Relaxed structures from a DFT study of Cp adsorbed on N/Ti-terminated TiN(100)

They can include metastable forms and reference structures, such as a clean host or a free molecule. Learned potentials proposed many of the starting structures, and made any amorphous part.

A slab (C5H5N48Ti48), relaxed in rev-vdW-DF2 with the first 48 atoms held:
106
Lattice="10.7848 0 0 -4.148 9.9552 0 0 0 22.5" pbc="T T F"
N 0.01 0 6
Ti 2.084 0.415 6
N 4.158 0.83 6
Ti 6.232 1.244 6
N 8.306 1.659 6
Ti -0.405 2.074 6
N 1.669 2.489 6
Ti 3.743 2.904 6
N 5.817 3.318 6
Ti 7.891 3.733 6
N -0.82 4.148 6
Ti 1.254 4.563 6
N 3.328 4.978 6
Ti 5.402 5.392 6
N 7.476 5.807 6
Ti -1.234 6.222 6
N 0.84 6.637 6
Ti 2.914 7.052 6
N 4.988 7.466 6
Ti 7.062 7.881 6
N -1.649 8.296 6
Ti 0.425 8.711 6
N 2.499 9.126 6
Ti 4.573 9.54 6
Ti 0.01 0 8.115
N 2.084 0.415 8.115
Ti 4.158 0.83 8.115
N 6.232 1.244 8.115
Ti 8.306 1.659 8.115
N -0.405 2.074 8.115
Ti 1.669 2.489 8.115
N 3.743 2.904 8.115
Ti 5.817 3.318 8.115
N 7.891 3.733 8.115
Ti -0.82 4.148 8.115
N 1.254 4.563 8.115
Ti 3.328 4.978 8.115
N 5.402 5.392 8.115
Ti 7.476 5.807 8.115
N -1.234 6.222 8.115
Ti 0.84 6.637 8.115
N 2.914 7.052 8.115
Ti 4.988 7.466 8.115
N 7.062 7.881 8.115
Ti -1.649 8.296 8.115
N 0.425 8.711 8.115
Ti 2.499 9.126 8.115
N 4.573 9.54 8.115
Ti 2.089 0.414 10.222
N 4.161 0.829 10.245
Ti 6.232 1.233 10.226
N 8.305 1.657 10.245
Ti -0.403 2.075 10.222
N 1.671 2.49 10.246
Ti 3.743 2.909 10.226
N 5.816 3.319 10.244
Ti 7.889 3.737 10.221
N -0.818 4.149 10.245
Ti 1.261 4.571 10.232
Ti 5.393 5.403 10.231
N 7.474 5.809 10.245
Ti -1.23 6.223 10.225
Ti 2.917 7.054 10.194
Ti 7.051 7.876 10.227
N -1.649 8.294 10.245
Ti 0.437 8.707 10.231
Ti 4.564 9.525 10.233
N -4.139 9.953 10.246
N 3.329 4.978 10.253
N 0.84 6.637 10.252
N 4.986 7.466 10.254
N 2.499 9.124 10.253
Ti 4.165 0.828 12.239
Ti 8.303 1.657 12.236
Ti 1.675 2.491 12.239
Ti 5.813 3.32 12.235
Ti -0.819 4.153 12.238
Ti 7.472 5.812 12.238
N 2.905 7.045 12.222
Ti -1.645 8.292 12.236
Ti -4.138 9.95 12.237
Ti 3.324 5.001 12.289
Ti 0.861 6.641 12.281
Ti 4.959 7.461 12.305
Ti 2.505 9.099 12.297
N 2.084 0.415 12.385
N 6.234 1.244 12.393
N -0.404 2.074 12.387
N 3.745 2.904 12.393
N 7.892 3.732 12.385
N 1.248 4.553 12.367
N 5.415 5.385 12.361
N -1.235 6.223 12.393
N 7.061 7.882 12.393
N 0.414 8.718 12.365
N 4.582 9.553 12.364
C 4.115 7.395 14.816
C 3.626 6.061 14.903
C 2.99 8.272 14.853
H 4.24 5.168 15.026
C 2.213 6.116 14.991
C 1.82 7.476 14.96
H 5.158 7.698 14.953
H 3.038 9.357 14.98
H 1.551 5.262 15.127
H 0.806 7.853 15.092

A slab (C5H5N48Ti48), relaxed in rev-vdW-DF2 with the first 48 atoms held:
106
Lattice="10.7848 0 0 -4.148 9.9552 0 0 0 22.5" pbc="T T F"
N 0.01 0 6
Ti 2.084 0.415 6
N 4.158 0.83 6
Ti 6.232 1.244 6
N 8.306 1.659 6
Ti -0.405 2.074 6
N 1.669 2.489 6
Ti 3.743 2.904 6
N 5.817 3.318 6
Ti 7.891 3.733 6
N -0.82 4.148 6
Ti 1.254 4.563 6
N 3.328 4.978 6
Ti 5.402 5.392 6
N 7.476 5.807 6
Ti -1.234 6.222 6
N 0.84 6.637 6
Ti 2.914 7.052 6
N 4.988 7.466 6
Ti 7.062 7.881 6
N -1.649 8.296 6
Ti 0.425 8.711 6
N 2.499 9.126 6
Ti 4.573 9.54 6
Ti 0.01 0 8.115
N 2.084 0.415 8.115
Ti 4.158 0.83 8.115
N 6.232 1.244 8.115
Ti 8.306 1.659 8.115
N -0.405 2.074 8.115
Ti 1.669 2.489 8.115
N 3.743 2.904 8.115
Ti 5.817 3.318 8.115
N 7.891 3.733 8.115
Ti -0.82 4.148 8.115
N 1.254 4.563 8.115
Ti 3.328 4.978 8.115
N 5.402 5.392 8.115
Ti 7.476 5.807 8.115
N -1.234 6.222 8.115
Ti 0.84 6.637 8.115
N 2.914 7.052 8.115
Ti 4.988 7.466 8.115
N 7.062 7.881 8.115
Ti -1.649 8.296 8.115
N 0.425 8.711 8.115
Ti 2.499 9.126 8.115
N 4.573 9.54 8.115
Ti 2.08 0.413 10.226
N 4.16 0.828 10.245
Ti 6.24 1.233 10.231
Ti -0.41 2.066 10.232
N 1.668 2.487 10.245
Ti 3.745 2.899 10.221
N 5.819 3.318 10.244
Ti 7.891 3.729 10.225
N -0.821 4.146 10.245
Ti 1.253 4.561 10.222
N 3.329 4.98 10.245
Ti 5.403 5.405 10.227
N 7.474 5.808 10.245
Ti -1.24 6.223 10.221
N 0.841 6.638 10.245
Ti 2.923 7.066 10.233
Ti 7.048 7.885 10.231
N -1.65 8.297 10.245
Ti 0.435 8.716 10.227
Ti 4.57 9.536 10.194
N 0.01 0 10.253
N 8.306 1.659 10.252
N 4.987 7.468 10.254
N 2.5 9.126 10.254
Ti 4.162 0.824 12.239
Ti 1.669 2.483 12.238
Ti 5.822 3.317 12.235
Ti -0.825 4.146 12.238
Ti 3.332 4.98 12.236
Ti 7.47 5.809 12.239
Ti 0.84 6.641 12.236
Ti -1.653 8.3 12.235
N 4.577 9.55 12.222
Ti 8.31 1.637 12.283
Ti 4.981 7.494 12.302
Ti 2.526 9.13 12.302
Ti 6.624 9.951 12.284
N 2.084 0.413 12.393
N 6.22 1.252 12.363
N -0.399 2.084 12.368
N 3.742 2.904 12.385
N 7.89 3.733 12.393
N 1.254 4.563 12.387
N 5.4 5.393 12.393
N -1.234 6.222 12.385
N 2.905 7.038 12.363
N 7.073 7.874 12.364
N 0.425 8.709 12.393
C 4.622 8.3 14.826
C 3.416 9.066 14.832
C 7.922 0.482 14.94
C 5.711 9.208 14.93
C 9.335 0.566 14.998
H 4.682 7.216 14.958
H 2.41 8.66 14.963
H 7.226 1.31 15.066
H 9.914 1.478 15.137
H 6.758 8.928 15.056

A slab (C5H5N48Ti48), relaxed in rev-vdW-DF2 with the first 48 atoms held:
106
Lattice="10.7848 0 0 -4.148 9.9552 0 0 0 22.5" pbc="T T F"
N 0.01 0 6
Ti 2.084 0.415 6
N 4.158 0.83 6
Ti 6.232 1.244 6
N 8.306 1.659 6
Ti -0.405 2.074 6
N 1.669 2.489 6
Ti 3.743 2.904 6
N 5.817 3.318 6
Ti 7.891 3.733 6
N -0.82 4.148 6
Ti 1.254 4.563 6
N 3.328 4.978 6
Ti 5.402 5.392 6
N 7.476 5.807 6
Ti -1.234 6.222 6
N 0.84 6.637 6
Ti 2.914 7.052 6
N 4.988 7.466 6
Ti 7.062 7.881 6
N -1.649 8.296 6
Ti 0.425 8.711 6
N 2.499 9.126 6
Ti 4.573 9.54 6
Ti 0.01 0 8.115
N 2.084 0.415 8.115
Ti 4.158 0.83 8.115
N 6.232 1.244 8.115
Ti 8.306 1.659 8.115
N -0.405 2.074 8.115
Ti 1.669 2.489 8.115
N 3.743 2.904 8.115
Ti 5.817 3.318 8.115
N 7.891 3.733 8.115
Ti -0.82 4.148 8.115
N 1.254 4.563 8.115
Ti 3.328 4.978 8.115
N 5.402 5.392 8.115
Ti 7.476 5.807 8.115
N -1.234 6.222 8.115
Ti 0.84 6.637 8.115
N 2.914 7.052 8.115
Ti 4.988 7.466 8.115
N 7.062 7.881 8.115
Ti -1.649 8.296 8.115
N 0.425 8.711 8.115
Ti 2.499 9.126 8.115
N 4.573 9.54 8.115
N 0.012 0.002 10.244
Ti 2.093 0.424 10.233
Ti 6.22 1.254 10.231
N 8.304 1.661 10.245
Ti -0.4 2.076 10.225
Ti 3.746 2.903 10.194
Ti 7.881 3.729 10.227
N -0.819 4.146 10.245
Ti 1.264 4.558 10.231
Ti 5.396 5.379 10.232
N 7.475 5.806 10.246
Ti -1.23 6.22 10.222
N 0.842 6.637 10.245
Ti 2.913 7.045 10.225
N 4.987 7.464 10.244
Ti 7.062 7.882 10.222
N -1.648 8.298 10.246
Ti 0.425 8.72 10.227
N 2.497 9.127 10.245
Ti 4.569 9.543 10.221
N 4.158 0.831 10.254
N 1.67 2.489 10.252
N 5.816 3.318 10.254
N 3.329 4.977 10.252
Ti 0.01 0.005 12.236
Ti 8.303 1.663 12.237
N 3.734 2.908 12.222
Ti -0.815 4.143 12.237
Ti 7.476 5.802 12.239
Ti 0.846 6.635 12.238
Ti 4.984 7.465 12.236
Ti -1.644 8.299 12.239
Ti 2.494 9.127 12.236
Ti 4.153 0.857 12.3
Ti 1.692 2.493 12.283
Ti 5.789 3.313 12.303
Ti 3.334 4.955 12.286
N 2.078 0.404 12.366
N 6.245 1.236 12.361
N -0.405 2.074 12.393
N 7.891 3.733 12.393
N 1.244 4.57 12.366
N 5.411 5.404 12.364
N -1.235 6.222 12.385
N 2.915 7.052 12.393
N 7.062 7.881 12.387
N 0.426 8.712 12.393
N 4.574 9.54 12.385
C 4.229 1.767 14.837
C 4.993 2.973 14.822
C 2.859 2.122 14.946
C 4.084 4.062 14.924
H 4.639 0.761 14.966
H 6.077 3.037 14.956
C 2.772 3.535 14.997
H 4.362 5.109 15.046
H 2.031 1.425 15.073
H 1.86 4.113 15.137

A slab (C5H5N48Ti48), relaxed in rev-vdW-DF2 with the first 48 atoms held:
106
Lattice="10.7848 0 0 -4.148 9.9552 0 0 0 22.5" pbc="T T F"
N 0.01 0 6
Ti 2.084 0.415 6
N 4.158 0.83 6
Ti 6.232 1.244 6
N 8.306 1.659 6
Ti -0.405 2.074 6
N 1.669 2.489 6
Ti 3.743 2.904 6
N 5.817 3.318 6
Ti 7.891 3.733 6
N -0.82 4.148 6
Ti 1.254 4.563 6
N 3.328 4.978 6
Ti 5.402 5.392 6
N 7.476 5.807 6
Ti -1.234 6.222 6
N 0.84 6.637 6
Ti 2.914 7.052 6
N 4.988 7.466 6
Ti 7.062 7.881 6
N -1.649 8.296 6
Ti 0.425 8.711 6
N 2.499 9.126 6
Ti 4.573 9.54 6
Ti 0.01 0 8.115
N 2.084 0.415 8.115
Ti 4.158 0.83 8.115
N 6.232 1.244 8.115
Ti 8.306 1.659 8.115
N -0.405 2.074 8.115
Ti 1.669 2.489 8.115
N 3.743 2.904 8.115
Ti 5.817 3.318 8.115
N 7.891 3.733 8.115
Ti -0.82 4.148 8.115
N 1.254 4.563 8.115
Ti 3.328 4.978 8.115
N 5.402 5.392 8.115
Ti 7.476 5.807 8.115
N -1.234 6.222 8.115
Ti 0.84 6.637 8.115
N 2.914 7.052 8.115
Ti 4.988 7.466 8.115
N 7.062 7.881 8.115
Ti -1.649 8.296 8.115
N 0.425 8.711 8.115
Ti 2.499 9.126 8.115
N 4.573 9.54 8.115
Ti 2.085 0.422 10.226
N 4.158 0.83 10.246
Ti 6.231 1.238 10.226
N 8.305 1.666 10.246
Ti -0.405 2.087 10.223
N 1.668 2.49 10.242
Ti 3.737 2.9 10.226
N 5.816 3.317 10.242
Ti 7.884 3.786 10.225
N -0.824 4.151 10.24
Ti 1.243 4.558 10.221
N 3.335 4.979 10.246
Ti 5.454 5.406 10.225
Ti -1.286 6.207 10.225
N 0.832 6.635 10.247
Ti 2.925 7.056 10.222
N 4.992 7.463 10.24
Ti 7.068 7.828 10.225
N -1.648 8.298 10.242
Ti 0.431 8.714 10.226
N 2.5 9.125 10.241
Ti 4.572 9.528 10.221
N -4.137 9.948 10.247
N 7.476 5.808 10.252
Ti 0.01 0.021 12.228
Ti 4.159 0.831 12.242
Ti 8.305 1.637 12.228
Ti 1.665 2.491 12.237
Ti 5.836 3.346 12.234
Ti -0.846 4.164 12.234
Ti 3.309 4.968 12.228
Ti 0.86 6.644 12.228
Ti 5.01 7.45 12.232
Ti -1.663 8.275 12.229
Ti 2.502 9.123 12.237
N 7.888 3.738 12.33
N 5.409 5.391 12.333
N -1.242 6.222 12.338
N 7.064 7.874 12.342
N 2.079 0.41 12.392
N 6.237 1.248 12.392
N -0.412 2.072 12.392
N 3.745 2.909 12.392
N 1.253 4.569 12.39
N 2.915 7.044 12.392
N 0.422 8.704 12.393
N 4.579 9.541 12.39
Ti 7.476 5.804 12.955
H 6.368 3.796 14.993
H 9.05 4.134 15.016
C 6.893 4.751 14.99
C 8.306 4.93 15.015
C 6.293 6.039 15.062
H 5.224 6.245 15.068
C -2.218 6.322 15.103
H -1.235 6.785 15.116
C 7.328 7.001 15.133
H 7.194 8.079 15.157

A slab (C5H5N48Ti48), relaxed in rev-vdW-DF2 with the first 48 atoms held:
106
Lattice="10.7848 0 0 -4.148 9.9552 0 0 0 22.5" pbc="T T F"
N 0.01 0 6
Ti 2.084 0.415 6
N 4.158 0.83 6
Ti 6.232 1.244 6
N 8.306 1.659 6
Ti -0.405 2.074 6
N 1.669 2.489 6
Ti 3.743 2.904 6
N 5.817 3.318 6
Ti 7.891 3.733 6
N -0.82 4.148 6
Ti 1.254 4.563 6
N 3.328 4.978 6
Ti 5.402 5.392 6
N 7.476 5.807 6
Ti -1.234 6.222 6
N 0.84 6.637 6
Ti 2.914 7.052 6
N 4.988 7.466 6
Ti 7.062 7.881 6
N -1.649 8.296 6
Ti 0.425 8.711 6
N 2.499 9.126 6
Ti 4.573 9.54 6
Ti 0.01 0 8.115
N 2.084 0.415 8.115
Ti 4.158 0.83 8.115
N 6.232 1.244 8.115
Ti 8.306 1.659 8.115
N -0.405 2.074 8.115
Ti 1.669 2.489 8.115
N 3.743 2.904 8.115
Ti 5.817 3.318 8.115
N 7.891 3.733 8.115
Ti -0.82 4.148 8.115
N 1.254 4.563 8.115
Ti 3.328 4.978 8.115
N 5.402 5.392 8.115
Ti 7.476 5.807 8.115
N -1.234 6.222 8.115
Ti 0.84 6.637 8.115
N 2.914 7.052 8.115
Ti 4.988 7.466 8.115
N 7.062 7.881 8.115
Ti -1.649 8.296 8.115
N 0.425 8.711 8.115
Ti 2.499 9.126 8.115
N 4.573 9.54 8.115
Ti 2.082 0.41 10.194
Ti 6.228 1.243 10.226
N 8.308 1.657 10.245
Ti -0.396 2.063 10.231
Ti 3.738 2.895 10.232
N 5.816 3.316 10.245
Ti 7.894 3.728 10.221
N -0.818 4.148 10.245
Ti 1.255 4.558 10.225
N 3.327 4.976 10.245
Ti 5.401 5.39 10.222
N 7.477 5.809 10.245
Ti -1.234 6.234 10.227
N 0.837 6.638 10.245
Ti 2.908 7.052 10.221
N 4.989 7.468 10.245
Ti 7.072 7.896 10.233
Ti 0.411 8.714 10.231
N 2.498 9.127 10.244
Ti 4.584 9.545 10.227
N 0.011 0 10.254
N 4.158 0.829 10.253
N 1.669 2.488 10.252
N -1.65 8.297 10.254
N 2.09 0.423 12.222
Ti 8.311 1.653 12.239
Ti 5.817 3.312 12.238
Ti -0.815 4.146 12.236
Ti 3.324 4.975 12.238
Ti 7.48 5.809 12.236
Ti 0.833 6.639 12.239
Ti 4.988 7.47 12.236
Ti 2.496 9.129 12.235
Ti 0.038 0.004 12.301
Ti 4.135 0.825 12.285
Ti 1.674 2.466 12.283
Ti -1.655 8.323 12.303
N 6.233 1.243 12.393
N -0.415 2.081 12.364
N 3.75 2.913 12.368
N 7.891 3.733 12.385
N 1.253 4.562 12.393
N 5.402 5.392 12.387
N -1.236 6.222 12.393
N 2.914 7.051 12.385
N 7.053 7.868 12.363
N 0.437 8.703 12.362
N 4.574 9.538 12.393
C -2.014 9.115 14.824
C -3.209 9.897 14.832
C 3.236 0.053 14.929
C 1.315 1.308 14.942
C 2.729 1.373 14.999
H -1.966 8.031 14.956
H 6.564 9.503 14.963
H 0.629 2.145 15.07
H 3.32 2.276 15.139
H 0.131 9.717 15.053
